Relaxed crystal structures

V3SBr7 (P3m1), relaxed in r2SCAN+U+rVV10:
{"group": "P3m1", "cell": {"a": 7.321, "c": 6.036}, "sites": [["V", "3d", 0.1596, 0.8404, 0], ["S", "1a", 0, 0, 0.2068], ["Br", "1b", "1/3", "2/3", 0.7508], ["Br", "3d", 0.4991, 0.5009, 0.2261], ["Br", "3d", 0.8375, 0.1625, 0.7475]]}

Rb2VBr4 (I4/mmm), relaxed in r2SCAN+U+rVV10:
{"group": "I4/mmm", "cell": {"a": 5.25, "c": 16.811}, "sites": [["Rb", "4e", 0, 0, 0.359], ["V", "2a", 0, 0, 0], ["Br", "4c", 0, 0.5, 0], ["Br", "4e", 0, 0, 0.1584]]}

NaVBr3 (R3c), relaxed in r2SCAN+U+rVV10:
{"group": "R3c", "cell": {"a": 6.997, "c": 18.291}, "sites": [["Na", "6a", 0, 0, 0.295], ["V", "6a", 0, 0, -0.0069], ["Br", "18b", 0.381, 0.0054, 0.2395]]}

KVBr3 (R-3c), relaxed in r2SCAN+U+rVV10:
{"group": "R-3c", "cell": {"a": 7.434, "c": 17.623}, "sites": [["K", "6a", 0, 0, 0.25], ["V", "6b", 0, 0, 0], ["Br", "18e", 0.4319, 0, 0.25]]}

InVBr3 (R-3c), relaxed in r2SCAN+U+rVV10:
{"group": "R-3c", "cell": {"a": 7.424, "c": 17.626}, "sites": [["In", "6a", 0, 0, 0.25], ["V", "6b", 0, 0, 0], ["Br", "18e", 0.4364, 0, 0.25]]}

Li2VBr4 (Cmmm), relaxed in r2SCAN+U+rVV10:
{"group": "Cmmm", "cell": {"a": 7.689, "b": 10.872, "c": 3.802}, "sites": [["Li", "4f", 0.25, 0.25, 0.5], ["V", "2a", 0, 0, 0], ["Br", "4h", 0.2413, 0, 0.5], ["Br", "4i", 0, 0.2436, 0]]}
